Relaxed point defects in K2PdSe2 (Immm)

Each is one defect in a periodic cell, named by the atoms that it adds and removes. Nearby atoms may have rearranged, and its site needn't be the most stable one. Unless it was free, the lattice is the bulk crystal's, which may come from another functional.

One Pd vacancy (K20Pd9Se20, charge -2), relaxed in r2SCAN+rVV10:
49
Lattice="4.7859 3.682 9.3796 -9.5718 0 7.5037 -4.7859 -11.0461 1.8759" pbc="T T T"
Se -4.781 -5.307 3.76
K -1.88 -3.727 3.785
Se -4.787 -2.006 3.808
Pd -0.012 0.036 3.847
Se -4.777 -9.243 3.98
Pd -4.815 -3.674 5.648
K -6.86 -0.018 5.65
K -2.913 0.023 5.605
K -6.677 -7.321 5.697
K -2.875 -7.324 5.722
Se -0.035 -1.622 5.708
Pd -9.593 -7.414 7.464
Se -4.816 -5.324 7.52
K -7.777 -3.583 7.495
K -1.898 -3.647 7.474
Se -4.837 -2.024 7.52
Se -4.785 -9.368 7.617
Pd 0.005 0.021 7.577
Se 0.002 -5.628 9.152
Se -9.607 -9.072 9.326
Se -9.591 -5.742 9.3
K -6.86 0.013 9.317
K -12.53 -7.459 9.385
K -6.675 -7.36 9.405
K -2.712 -7.382 9.439
Pd -4.786 -3.684 9.377
K -2.898 -0.007 9.35
K 2.957 0.093 9.372
Se 0.034 1.704 9.43
Se 0.018 -1.625 9.455
Se -9.575 -1.739 9.604
Se -4.789 2.001 11.139
Pd -9.578 -7.389 11.177
Se -4.736 -5.343 11.235
Se -4.757 -2.044 11.234
K -1.796 -3.784 11.26
K -7.676 -3.72 11.28
Pd 0.021 0.046 11.292
Se -9.538 -5.745 13.047
K -6.698 -0.043 13.034
K -2.713 -7.349 13.107
Pd -4.761 -3.693 13.107
K -2.896 -0.047 13.057
K -6.661 -7.39 13.151
Se -4.796 1.876 14.776
Pd -9.561 -7.402 14.908
Se -4.787 -5.361 14.947
K -7.694 -3.64 14.97
Se -4.792 -2.06 14.996

One Pd vacancy (K20Pd9Se20, charge -1, atomic moments summing to 0.7 μB), loosely relaxed in r2SCAN+rVV10:
49
Lattice="4.7859 3.682 9.3796 -9.5718 0 7.5037 -4.7859 -11.0461 1.8759" pbc="T T T"
Se -4.777 -5.307 3.744
Pd -0.01 0.008 3.724
K -1.883 -3.735 3.782
Se -4.781 -2.023 3.783
Se -4.779 -9.242 3.941
Pd -4.806 -3.68 5.638
Se -0.038 -1.628 5.636
K -2.931 0.023 5.613
K -6.686 -7.306 5.685
K -2.879 -7.307 5.711
K -6.8 -0.01 5.652
Se -4.786 -9.402 7.527
Pd -9.59 -7.4 7.493
Se -4.803 -5.324 7.518
K -7.74 -3.644 7.5
K -1.907 -3.63 7.484
Se -4.833 -2.031 7.514
Pd -0.001 0.007 7.506
Se 0.002 -5.615 9.223
K -6.802 0.02 9.322
Se -9.6 -9.039 9.374
K -12.506 -7.396 9.386
K -6.663 -7.374 9.39
K -2.771 -7.387 9.433
Se -9.574 -5.747 9.35
Pd -4.785 -3.684 9.378
Se 0.001 -1.62 9.405
K -2.91 0.007 9.366
K 2.933 0.028 9.369
Se 0.027 1.671 9.382
Se -9.575 -1.753 9.531
Pd -9.572 -7.374 11.25
Se -4.74 -5.336 11.242
Se -4.77 -2.043 11.238
Se -4.787 2.034 11.228
K -7.666 -3.738 11.271
K -1.833 -3.723 11.256
Pd 0.015 0.033 11.262
K -6.694 -0.06 13.044
K -6.643 -7.39 13.143
K -2.773 -7.356 13.103
Se -9.535 -5.738 13.119
Pd -4.767 -3.687 13.118
K -2.888 -0.062 13.071
Se -4.794 1.875 14.814
Pd -9.564 -7.376 15.029
Se -4.793 -5.344 14.972
K -7.69 -3.632 14.973
Se -4.797 -2.06 15.012

One interstitial Se atom (K20Pd10Se21, charge -2), loosely relaxed in r2SCAN+rVV10:
51
Lattice="4.7859 3.682 9.3796 -9.5718 0 7.5037 -4.7859 -11.0461 1.8759" pbc="T T T"
Pd -0.024 0.002 0.146
Se -4.753 -5.29 3.73
Se -4.843 -1.965 3.714
Pd 0.001 0.025 3.837
Se -4.769 -9.359 3.865
K -1.95 -3.524 3.901
K -6.774 -0.029 5.462
K -2.886 -0.025 5.468
K -6.645 -7.376 5.649
K -2.691 -7.25 5.574
Pd -4.791 -3.622 5.581
Se -0.008 -1.609 5.723
Pd -9.544 -7.517 7.176
Se -4.805 -5.293 7.417
K -7.626 -3.504 7.444
Se -4.802 -1.967 7.445
Se -4.802 -9.352 7.565
Pd -0.055 0.059 7.561
K -1.974 -3.499 7.733
Se -9.613 -5.599 8.585
Se -9.607 -9.233 8.967
K -2.933 -7.312 9.312
Pd -4.811 -3.654 9.291
K -2.954 0.047 9.347
K -6.927 -7.31 9.379
Se -0.017 -1.589 9.438
K -6.686 0.012 9.362
K 2.756 0.225 9.395
Se -0.122 1.734 9.401
K -12.261 -7.321 9.488
Se -9.593 -1.668 9.517
Se -0.014 -5.653 9.618
Se -9.588 -5.92 11.135
Se -4.823 -5.362 11.08
Se -4.743 -2.013 11.163
Pd -9.622 -8.402 11.266
K -1.88 -3.663 11.348
Pd -0.036 0.064 11.262
K -7.623 -3.522 11.382
Se -4.835 1.926 11.697
K -2.907 -7.358 13.008
K -6.97 -7.258 12.982
Pd -4.766 -3.743 12.972
K -6.712 -0.052 13.228
K -2.87 -0.043 13.159
Se -9.594 -5.436 13.788
Se -4.807 -5.484 14.724
Se -4.71 -2.09 14.793
K -7.604 -3.519 15.244
Se -4.86 2.009 15.169
Pd -9.629 -7.32 15.274

One interstitial Se atom (K20Pd10Se21, charge -1, atomic moments summing to 0.8 μB), loosely relaxed in r2SCAN+rVV10:
51
Lattice="4.7859 3.682 9.3796 -9.5718 0 7.5037 -4.7859 -11.0461 1.8759" pbc="T T T"
Pd -0.02 0.007 0.138
Se -4.75 -5.282 3.733
Se -4.828 -1.97 3.712
Pd 0.005 0.033 3.83
Se -4.755 -9.359 3.85
K -1.939 -3.552 3.875
K -6.758 -0.033 5.472
K -2.879 -0.023 5.47
K -6.637 -7.368 5.633
K -2.751 -7.259 5.616
Pd -4.786 -3.618 5.585
Se -0.008 -1.613 5.701
Pd -9.543 -7.462 7.189
Se -4.799 -5.282 7.427
K -7.619 -3.519 7.433
Se -4.798 -1.958 7.445
Se -4.8 -9.354 7.563
Pd -0.059 0.048 7.551
K -1.97 -3.506 7.709
Se -9.618 -5.579 8.647
Se -9.604 -9.177 8.955
K -6.87 -7.301 9.345
K -2.945 -7.308 9.334
Pd -4.817 -3.639 9.297
K -2.922 -0.007 9.349
Se -0.022 -1.595 9.433
K -6.714 -0.037 9.362
K 2.745 0.222 9.391
Se -0.135 1.722 9.394
K -12.322 -7.304 9.462
Se -9.599 -1.654 9.507
Se -0.012 -5.658 9.609
Se -4.836 -5.338 11.093
Pd -9.617 -8.459 11.248
Se -9.594 -6.058 11.186
Se -4.769 -1.997 11.168
K -1.891 -3.657 11.342
Pd -0.036 0.061 11.259
K -7.651 -3.566 11.351
Se -4.833 1.963 11.687
K -6.901 -7.271 13.019
K -2.91 -7.349 13.014
Pd -4.776 -3.712 12.976
K -6.719 -0.039 13.227
K -2.863 -0.03 13.157
Se -9.581 -5.464 13.784
Se -4.794 -5.44 14.741
Se -4.708 -2.06 14.806
K -7.605 -3.498 15.211
Se -4.86 2.013 15.187
Pd -9.628 -7.321 15.291

One interstitial K atom (K21Pd10Se20, charge +1), relaxed in r2SCAN+rVV10:
51
Lattice="4.7859 3.682 9.3796 -9.5718 0 7.5037 -4.7859 -11.0461 1.8759" pbc="T T T"
Se -5.138 -5.389 3.748
K -2.142 -5.134 3.718
K -2.172 -2.257 3.739
Se -4.7 -9.405 3.766
Se -5.153 -2.076 3.754
Pd 0.105 0.01 3.774
Pd -4.833 -3.724 5.588
K -6.666 -0.022 5.646
K -6.655 -7.431 5.681
Se 0.117 -1.627 5.681
Se 0.044 1.603 5.694
K -2.874 -7.591 5.773
K -2.888 0.174 5.755
Se -4.661 -5.354 7.449
Se -4.648 -2.066 7.435
Pd -9.514 -7.455 7.487
K -7.595 -3.718 7.474
K -1.782 -3.691 7.504
Pd -9.517 0.004 7.498
Pd 0.1 -0.017 7.572
K -12.455 -7.623 9.233
Se -9.406 -5.805 9.33
Se -0.007 -5.778 9.338
Pd -4.725 -3.699 9.318
K -6.554 -0.068 9.346
Se -9.521 -9.053 9.404
K -6.566 -7.4 9.387
K -2.872 -7.398 9.384
Se 0.143 -1.677 9.428
Se -9.42 -1.613 9.356
K -2.815 -0.069 9.425
Se 0.132 1.611 9.457
Se -4.803 -5.325 11.181
K -7.691 -3.708 11.248
K -1.883 -3.725 11.176
Se -4.787 -2.096 11.229
Se -4.748 1.983 11.233
Pd -9.479 -7.423 11.256
Pd -0.05 -0.044 11.298
K -2.871 -7.132 12.965
K -6.63 -7.38 13.076
Pd -4.764 -3.737 13.103
K -3.086 -0.062 13.147
Se -9.453 -5.797 13.174
K -6.6 -0.052 13.159
Pd -9.533 -7.448 15.013
Se -4.765 -5.395 14.977
K -7.631 -3.716 14.984
Se -4.75 -2.13 15.016
Se -4.784 2.007 15.043
K -6.553 -0.048 16.894

One interstitial Pd atom (K20Pd11Se20, charge +2), relaxed in r2SCAN+rVV10:
51
Lattice="4.7859 3.682 9.3796 -9.5718 0 7.5037 -4.7859 -11.0461 1.8759" pbc="T T T"
Se -0.457 -1.55 1.899
Se -4.826 -5.391 3.745
Se -4.641 -2.113 3.724
Pd -0.055 0.025 3.748
Se -4.662 -9.353 3.77
K -1.809 -4.024 3.95
Pd -4.744 -3.718 5.596
Se -0.036 -1.628 5.605
K -6.654 -0.014 5.615
K -2.905 0.01 5.574
K -2.841 -7.396 5.676
K -6.631 -7.344 5.699
Se -4.767 -2.034 7.43
Se -4.72 -9.422 7.531
Pd -9.561 -7.349 7.504
Se -4.79 -5.301 7.488
K -7.717 -3.68 7.536
K -1.869 -3.725 7.501
Pd 0.047 -0.032 7.503
Pd -4.825 -3.636 9.326
Se -0.05 -1.698 9.346
K -6.659 -0.006 9.347
K -2.936 -0.016 9.318
Se -9.554 -8.999 9.365
K -12.453 -7.396 9.361
K -6.654 -7.392 9.366
K -2.896 -7.381 9.402
Se 0.031 -5.775 9.397
Se -9.54 -5.745 9.406
Se 0.159 1.571 9.39
Se -4.926 -5.275 11.151
K -1.906 -3.639 11.198
Se -4.824 -2.038 11.234
Pd -0.054 -0.099 11.243
Pd -9.506 -7.391 11.273
Pd -0.05 -7.359 11.291
K -7.759 -3.654 11.26
Pd 1.911 1.65 11.27
Se -4.712 2.01 11.255
K -6.565 -7.392 13.112
K -2.857 -6.523 13.062
Pd -4.818 -3.695 13.091
K -6.631 0.004 13.118
K -2.928 -0.004 13.15
Se -9.454 -5.806 13.197
Pd -9.523 -7.434 15.045
Se -4.872 -5.286 15.03
K -7.711 -3.692 14.985
Se -4.711 -2.083 14.956
Se -4.799 2.007 15.075
K -6.594 -0.33 16.717

One interstitial Pd atom (K20Pd11Se20, charge +1, atomic moments summing to 0.8 μB), relaxed in r2SCAN+rVV10:
51
Lattice="4.7859 3.682 9.3796 -9.5718 0 7.5037 -4.7859 -11.0461 1.8759" pbc="T T T"
Pd -2.845 -1.998 1.904
Se -0.398 -1.569 1.898
Se -4.673 -2.113 3.712
Se -4.647 -9.353 3.768
Se -4.832 -5.407 3.759
Pd -0.044 0.029 3.753
K -1.827 -4.016 3.938
K -2.898 -0.013 5.548
Pd -4.759 -3.722 5.599
Se -0.037 -1.638 5.601
K -6.662 -0.014 5.611
K -2.842 -7.398 5.684
K -6.633 -7.344 5.703
Se -4.771 -2.031 7.431
Se -4.724 -9.409 7.541
Pd -9.564 -7.35 7.503
Se -4.792 -5.313 7.499
K -7.714 -3.677 7.534
K -1.877 -3.729 7.494
Pd 0.035 -0.034 7.503
Pd -4.823 -3.634 9.33
Se -0.049 -1.713 9.336
K -6.665 -0.014 9.348
K -2.921 -0.016 9.321
Se -9.559 -9.006 9.36
K -12.448 -7.383 9.362
K -6.657 -7.402 9.372
K -2.888 -7.389 9.427
Se 0.036 -5.756 9.386
Se -9.524 -5.739 9.403
Se 0.134 1.571 9.41
Se -4.923 -5.274 11.156
K -1.901 -3.634 11.194
Se -4.817 -2.028 11.238
Pd -0.054 -0.116 11.245
Pd -9.516 -7.393 11.269
Pd -0.041 -7.352 11.285
K -7.754 -3.645 11.251
Se -4.725 2.001 11.251
K -6.582 -7.399 13.115
K -2.835 -6.516 13.06
Pd -4.821 -3.692 13.094
K -6.645 0.004 13.117
K -2.917 -0.003 13.146
Se -9.461 -5.8 13.188
Pd -9.525 -7.43 15.04
Se -4.866 -5.292 15.027
K -7.706 -3.694 14.983
Se -4.717 -2.075 14.96
Se -4.801 2.009 15.068
K -6.613 -0.314 16.728

Se in place of one K atom (K19Pd10Se21, charge +1), relaxed in r2SCAN+rVV10:
50
Lattice="4.7859 3.682 9.3796 -9.5718 0 7.5037 -4.7859 -11.0461 1.8759" pbc="T T T"
Pd -4.789 -10.97 1.954
K -1.893 -3.759 3.714
Se -4.805 -2.071 3.746
Pd -0.025 -0.089 3.792
Se -4.788 -9.435 3.882
Se -4.828 -5.29 3.855
K -2.861 -7.319 5.392
Se 0.02 -1.766 5.612
K -2.934 -0.049 5.635
K -6.656 -7.396 5.745
Pd -4.81 -3.641 5.676
K -6.648 0.074 5.659
Se -0.015 1.476 5.715
Pd -9.58 -7.377 7.506
Se -4.779 -5.322 7.513
K -7.68 -3.671 7.488
K -1.936 -3.701 7.451
Pd 0.083 -0.199 7.519
Se -4.792 -2.002 7.563
K -2.996 -7.422 9.345
Se -9.593 -1.633 9.345
Se -9.595 -8.982 9.393
K -6.685 -7.366 9.392
Se -9.596 -5.756 9.375
Pd -4.756 -3.683 9.396
K 2.931 -0.098 9.379
K -6.665 0.086 9.404
K -2.998 0.077 9.42
Se 0.004 1.496 9.371
Se -0.136 -5.649 9.51
Se -0.138 -1.737 9.502
Se 1.202 -3.683 10.215
K -7.65 -3.69 11.139
Pd -9.561 -7.348 11.256
Se -4.762 -5.335 11.252
Se -4.769 -2.035 11.266
Pd -0.005 -0.084 11.326
K -1.911 -3.692 11.498
K -6.603 -7.372 13.091
K -2.925 -7.393 13.124
Se -9.496 -5.669 13.102
Pd -4.736 -3.688 13.132
K -6.623 -0.016 13.126
Se -9.557 -8.889 13.234
K -2.936 0.029 13.184
K -7.519 -3.7 14.715
Pd -9.475 -7.197 15.026
Se -4.726 -5.346 14.996
Se -4.725 -2.045 15.008
Se -4.811 2.171 15.02

Se in place of one K atom (K19Pd10Se21, charge -1), loosely relaxed in r2SCAN+rVV10:
50
Lattice="4.7859 3.682 9.3796 -9.5718 0 7.5037 -4.7859 -11.0461 1.8759" pbc="T T T"
Se -4.78 -2.021 3.739
Se -4.993 -9.502 3.833
Se -4.841 -5.253 3.775
K -1.898 -3.771 3.751
Pd -0.089 -0.079 3.783
K -2.907 -7.378 5.265
K -6.663 -0.208 5.53
Pd -4.815 -3.617 5.636
K -2.918 0.041 5.636
K -6.683 -7.335 5.677
Se -0.034 -1.676 5.686
Se -4.785 -9.402 7.456
Pd -9.546 -7.301 7.546
Se -4.748 -5.289 7.478
K -7.682 -3.664 7.531
K -1.908 -3.629 7.526
Se -4.804 -1.986 7.547
Pd -0.054 0.033 7.501
Se -12.396 -8.564 8.542
K -6.778 0.274 9.188
K -2.981 -7.429 9.316
Se -9.376 -8.893 9.436
K -6.573 -7.296 9.364
Se -9.432 -5.677 9.435
Pd -4.754 -3.66 9.387
Se -9.642 -1.712 9.407
Se -0.078 -1.589 9.363
K 2.855 -0.16 9.448
K -2.942 0.046 9.418
Se -0.029 1.667 9.379
Pd 4.599 3.603 9.429
Se -0.154 -5.749 9.514
Se -4.779 -2.01 11.247
Pd -0.043 0.027 11.25
Pd -9.477 -7.293 11.308
Se -4.718 -5.287 11.258
K -7.668 -3.636 11.316
K -1.745 -3.613 11.327
Se -4.787 2.097 11.305
K -2.994 -7.394 13.142
K -6.657 -7.292 13.122
Pd -4.752 -3.644 13.141
K -6.709 -0.011 13.081
K -2.94 0.011 13.131
Se -9.559 -5.671 13.234
Se -4.767 -5.28 15.019
Se -4.769 -1.999 15.014
Se -4.874 1.992 15.025
Pd -9.582 -7.341 15.085
K -7.661 -3.59 15.067

Se in place of one K atom (K19Pd10Se21, charge -3), relaxed in r2SCAN+rVV10:
50
Lattice="4.7859 3.682 9.3796 -9.5718 0 7.5037 -4.7859 -11.0461 1.8759" pbc="T T T"
Se -3.558 -7.357 1.861
Se -4.812 -9.535 3.742
K -1.863 -3.774 3.743
Pd -0.059 -0.133 3.717
Se -4.765 -5.195 3.775
Se -4.824 -1.951 3.779
K -2.844 -7.382 5.203
K -6.612 -7.323 5.577
K -2.813 -0.027 5.622
Pd -4.825 -3.559 5.664
K -6.673 0.086 5.695
Se 0.008 -1.72 5.781
Se -4.756 -9.348 7.317
Pd -9.445 -7.336 7.5
Se -4.757 -5.286 7.489
K -7.643 -3.658 7.502
K -1.858 -3.714 7.534
Pd -0.032 0.113 7.528
Se -4.766 -1.913 7.615
K -2.926 -7.422 9.249
Se -9.364 -8.995 9.326
K -6.539 -7.387 9.322
K -6.709 0.131 9.277
Se 0.007 -5.861 9.366
Se -9.34 -5.719 9.392
Pd -4.785 -3.653 9.385
Se -9.617 -1.771 9.356
Se 0.026 -1.53 9.392
K 2.909 -0.154 9.437
K -2.856 0.022 9.386
Se 0.018 1.74 9.405
Pd 4.725 3.565 9.374
Se -4.776 1.923 11.146
Pd -9.46 -7.389 11.23
Se -4.783 -5.327 11.246
K -1.89 -3.685 11.244
Se -4.808 -2.021 11.285
Pd -0.014 0.1 11.267
K -7.703 -3.656 11.381
K -2.917 -7.378 13.127
K -6.702 -7.341 13.14
Se -9.561 -5.753 13.145
Pd -4.775 -3.684 13.14
K -6.748 0.002 13.106
K -2.918 0.047 13.109
Pd -9.631 -7.485 14.972
Se -4.741 -5.326 15.014
Se -4.748 -2.013 14.984
Se -4.834 1.944 14.993
K -7.643 -3.699 15.414

Se in place of one K atom (K19Pd10Se21, charge -2, atomic moments summing to 0.8 μB), loosely relaxed in r2SCAN+rVV10:
50
Lattice="4.7859 3.682 9.3796 -9.5718 0 7.5037 -4.7859 -11.0461 1.8759" pbc="T T T"
Se -3.054 -6.656 1.305
K -1.939 -3.995 3.586
Pd -0.029 -0.111 3.74
Se -4.834 -9.518 3.757
Se -4.89 -1.931 3.848
Se -4.979 -5.182 3.888
K -2.917 -7.361 5.191
Se -0.023 -1.755 5.628
K -2.854 -0.022 5.634
K -6.678 -7.368 5.671
Pd -4.853 -3.558 5.714
Se -4.761 -9.426 7.383
Pd -9.474 -7.348 7.524
Se -4.751 -5.29 7.503
K -1.885 -3.701 7.49
K -7.639 -3.647 7.481
Pd 0.07 -0.032 7.527
K -11.521 -10.861 7.603
Se -4.746 -1.934 7.608
K -2.949 -7.443 9.286
Se -0.096 -5.843 9.331
K -6.709 0.057 9.336
Se -9.4 -8.987 9.372
K -6.49 -7.431 9.355
Se -9.175 -5.725 9.396
Pd -4.725 -3.663 9.405
Se -9.602 -1.747 9.37
K -2.887 0.045 9.41
Se 0.032 1.664 9.433
Pd 4.698 3.591 9.368
Se -0.041 -1.622 9.603
Pd -9.465 -7.361 11.236
Se -4.844 1.983 11.18
Se -4.703 -5.331 11.258
K -1.68 -3.76 11.325
K -7.634 -3.677 11.326
Se -4.718 -2.039 11.285
Pd -0.113 0.106 11.356
K -6.694 -7.343 13.121
Pd -4.745 -3.688 13.145
K -6.716 -0.043 13.117
K -3.003 0.078 13.139
K -2.934 -7.418 13.164
Se -9.593 -5.756 13.165
Pd -9.665 -7.472 14.983
Se -4.795 -5.328 15.02
Se -4.767 -2.033 15
Se -4.863 1.95 14.999
K -7.695 -3.723 15.123
K -6.631 -0.181 16.94

K in place of one Se atom (K21Pd10Se19, charge +1), relaxed in r2SCAN+rVV10:
50
Lattice="4.7859 3.682 9.3796 -9.5718 0 7.5037 -4.7859 -11.0461 1.8759" pbc="T T T"
Pd -0.031 -0.251 3.641
K -4.627 -8.739 3.743
Se -4.776 -5.484 3.714
K -1.867 -3.743 3.776
Se -4.801 -2.169 3.754
Pd -4.78 -3.807 5.622
K -6.676 -0.024 5.63
K -2.914 -0.007 5.607
Se -0.029 -1.688 5.68
K -6.808 -7.139 5.84
K -2.745 -7.114 5.9
Se -4.805 -9.373 7.241
Se -4.76 -2.121 7.446
Pd -0.033 0.082 7.379
Pd -9.568 -7.39 7.524
K -7.696 -3.695 7.477
K -1.845 -3.742 7.503
Se -4.782 -5.344 7.584
Pd -9.59 -0.258 7.597
K -12.339 -7.057 9.063
Se -0.033 -1.568 9.217
K -6.626 -0.184 9.349
K 2.899 0.015 9.311
Se -9.649 -9.009 9.422
K -6.642 -7.441 9.417
K -2.889 -7.436 9.444
Se -9.481 -5.734 9.394
Pd -4.803 -3.675 9.398
Se -9.585 -1.827 9.373
K -2.959 0.042 9.356
Se -0.032 1.614 9.394
Se 0.018 -5.721 9.607
K -1.999 -3.454 10.985
Pd -0.011 -0.086 11.205
Pd -9.591 -7.355 11.288
Se -4.722 -5.32 11.276
K -7.661 -3.72 11.291
Se -4.82 -2.023 11.278
Se -4.846 2.089 11.305
K 1.822 3.528 11.298
Pd -4.761 -3.681 13.146
K -6.731 -0.02 13.091
K -2.923 -0.043 13.113
K -6.657 -7.394 13.163
Se -9.484 -5.709 13.168
Se -4.79 1.96 14.924
Se -4.751 -5.333 15.002
K -7.691 -3.76 14.991
Se -4.861 -2.049 15.034
Pd -9.544 -7.331 15.098

K in place of one Se atom (K21Pd10Se19, charge -1), relaxed in r2SCAN+rVV10:
50
Lattice="4.7859 3.682 9.3796 -9.5718 0 7.5037 -4.7859 -11.0461 1.8759" pbc="T T T"
K -4.718 -8.917 3.747
K -1.83 -3.603 3.745
Se -4.747 -5.548 3.772
Se -4.791 -2.103 3.82
Pd -0.045 -0.073 3.892
Pd -4.784 -3.809 5.638
K -6.715 -0.043 5.636
K -2.874 -0.011 5.63
K -6.793 -7.152 5.868
K -2.759 -7.156 5.902
Se -0.039 -1.774 5.878
Se -4.823 -9.286 7.454
Pd -9.56 -7.351 7.502
K -1.886 -3.78 7.517
K -7.758 -3.546 7.476
Se -4.774 -2.116 7.478
Pd -0.026 0.101 7.475
Se -4.811 -5.357 7.601
K -12.334 -7.099 9.112
Se -9.501 -5.647 9.335
Se 0 -1.581 9.301
K -6.635 -0.112 9.329
K -2.919 0.046 9.332
K 2.938 0.145 9.33
Se -9.628 -9.02 9.361
Se 0.021 -5.685 9.416
Pd -4.821 -3.684 9.418
Se -9.571 -1.536 9.392
K -6.671 -7.387 9.487
K -2.847 -7.443 9.48
Se -0.029 1.646 9.467
K -1.982 -3.486 10.994
Pd -9.594 -7.327 11.203
Se -4.808 -1.993 11.25
Se -4.737 -5.322 11.303
K -7.723 -3.583 11.262
Pd 0.016 -0.093 11.302
K 1.851 3.562 11.32
K -6.792 -0.06 13.046
Se -9.633 -8.962 13.069
Se -9.505 -5.67 13.084
Pd -4.75 -3.644 13.136
K -2.864 -0.078 13.053
K -6.676 -7.38 13.183
Se -4.795 1.858 14.715
Pd -9.544 -7.325 14.992
Se -4.729 -5.314 14.994
K -7.659 -3.767 14.999
Se -4.836 -1.996 15.025
Pd -4.779 3.578 16.763

K in place of one Se atom (K21Pd10Se19, charge +2, atomic moments summing to 0.7 μB), relaxed in r2SCAN+rVV10:
50
Lattice="4.7859 3.682 9.3796 -9.5718 0 7.5037 -4.7859 -11.0461 1.8759" pbc="T T T"
K -4.605 -8.735 3.734
Se -4.783 -5.496 3.712
Se -4.802 -2.192 3.747
Pd -0.026 -0.223 3.655
K -1.879 -3.766 3.767
Pd -4.785 -3.82 5.622
Se -0.02 -1.659 5.629
K -6.637 -0.016 5.608
K -2.948 -0.002 5.624
K -6.816 -7.122 5.839
K -2.743 -7.083 5.891
Se -4.804 -9.412 7.228
Se -4.768 -2.132 7.44
Pd -0.032 0.046 7.384
Pd -9.562 -7.378 7.525
K -7.687 -3.719 7.49
K -1.871 -3.736 7.499
Se -4.784 -5.352 7.59
Pd -9.592 -0.225 7.581
K -12.325 -7.039 9.063
Se -0.037 -1.6 9.207
K -6.594 -0.204 9.334
K 2.894 -0.006 9.328
Se -9.656 -8.991 9.426
K -6.648 -7.437 9.426
K -2.927 -7.428 9.438
Se -9.477 -5.731 9.397
Pd -4.803 -3.679 9.4
Se -9.591 -1.821 9.373
K -2.966 0.038 9.36
Se -0.033 1.58 9.38
Se 0.011 -5.743 9.628
K -2.02 -3.436 10.995
Pd -0.015 -0.109 11.203
Pd -9.592 -7.342 11.293
Se -4.711 -5.314 11.284
K -7.645 -3.747 11.28
Se -4.833 -2.023 11.279
Se -4.847 2.101 11.313
K 1.784 3.518 11.298
Pd -4.759 -3.672 13.149
K -6.698 -0.015 13.108
K -2.921 -0.044 13.116
K -6.647 -7.392 13.15
Se -9.479 -5.699 13.182
Se -4.741 -5.324 15.003
K -7.667 -3.762 14.989
Se -4.868 -2.037 15.034
Se -4.78 2.018 14.966
Pd -9.542 -7.328 15.088

K in place of one Pd atom (K21Pd9Se20, charge -1), loosely relaxed in r2SCAN+rVV10:
50
Lattice="4.7859 3.682 9.3796 -9.5718 0 7.5037 -4.7859 -11.0461 1.8759" pbc="T T T"
Se -4.78 -5.303 3.768
K -1.902 -3.79 3.83
Se -4.776 -2.02 3.808
Pd -0.027 0.03 3.89
Se -4.765 -9.147 4.11
K -6.74 0.012 5.465
K -6.709 -7.281 5.738
K -2.838 -7.261 5.724
Pd -4.84 -3.669 5.655
Se -0.071 -1.614 5.728
K -2.934 0.025 5.661
Pd -9.611 -7.414 7.468
Se -4.841 -5.314 7.52
K -7.778 -3.662 7.497
K -1.967 -3.561 7.461
Se -4.913 -2.013 7.528
Se -4.819 -9.371 7.614
Pd 0.005 0.035 7.583
Se -0.015 -5.5 8.994
Se -9.664 -9.081 9.324
K -2.856 -7.358 9.252
Se -9.59 -5.755 9.31
K -2.875 0.008 9.34
K -12.52 -7.387 9.381
K -6.695 -7.377 9.42
Pd -4.784 -3.685 9.379
Se 0.02 -1.613 9.448
K 2.951 0.018 9.377
Se 0.097 1.713 9.435
K -6.72 -0.01 9.498
Se -9.55 -1.867 9.764
Se -4.754 2.004 11.144
Pd -9.575 -7.402 11.175
Se -4.655 -5.357 11.23
Se -4.729 -2.056 11.238
K -0.026 -7.366 11.253
K -7.602 -3.809 11.297
K -1.792 -3.704 11.261
Pd 0.042 0.045 11.291
Se -9.5 -5.754 13.03
K -6.732 -0.108 13.032
K -2.861 -0.089 13.02
K -6.637 -7.394 13.1
Pd -4.73 -3.701 13.104
K -2.836 -7.381 13.302
Se -4.803 1.778 14.647
Pd -9.545 -7.397 14.869
K -7.667 -3.576 14.927
Se -4.796 -5.349 14.952
Se -4.79 -2.066 14.991

Pd in place of one K atom (K19Pd11Se20, charge +1), relaxed in r2SCAN+rVV10:
50
Lattice="4.7859 3.682 9.3796 -9.5718 0 7.5037 -4.7859 -11.0461 1.8759" pbc="T T T"
Pd -2.815 -7.386 2.657
Se -4.523 -9.212 3.535
Se -4.504 -5.516 3.528
Se -4.693 -2.163 3.714
Pd 0.134 0.182 3.677
K -1.804 -3.563 3.821
K -6.587 -7.342 5.506
Se 0.03 -1.468 5.521
K -6.68 -0.098 5.51
Pd -4.65 -3.842 5.556
K -2.908 -0.008 5.592
K -2.777 -7.353 5.797
K -1.835 -3.714 7.434
Se -4.801 -2.147 7.384
Pd -0.041 0.106 7.432
Se -4.792 -9.273 7.465
Se -4.802 -5.369 7.515
K -7.722 -3.662 7.517
Pd -9.849 -7.388 7.581
Se -0.023 -1.594 9.221
Pd -14.265 -11.005 9.316
Se 0.028 -5.761 9.299
K -2.932 -0.071 9.337
K 2.836 0.092 9.318
K -6.857 -7.356 9.37
K -2.914 -7.36 9.429
Se -10.446 -5.893 9.446
Pd -4.774 -3.69 9.363
Se -9.525 -1.555 9.371
Se -0.093 1.665 9.381
Se -10.44 -8.887 9.45
K -6.62 -0.161 9.471
K -1.754 -3.686 11.097
Pd 0.071 -0.065 11.162
Se -4.625 1.99 11.215
Pd -9.697 -7.385 11.276
Se -4.785 -5.301 11.255
K -7.656 -3.624 11.332
Se -4.704 -2.079 11.283
K -2.829 -7.298 13.104
Se -9.41 -5.732 13.116
K -2.8 -0.078 13.123
K -6.595 0.023 13.138
K -6.576 -7.361 13.179
Pd -4.73 -3.698 13.179
Pd -9.507 -7.401 14.968
Se -4.795 2.033 14.991
Se -4.708 -5.32 15.075
Se -4.719 -2.07 15.092
K -7.682 -3.671 15.151
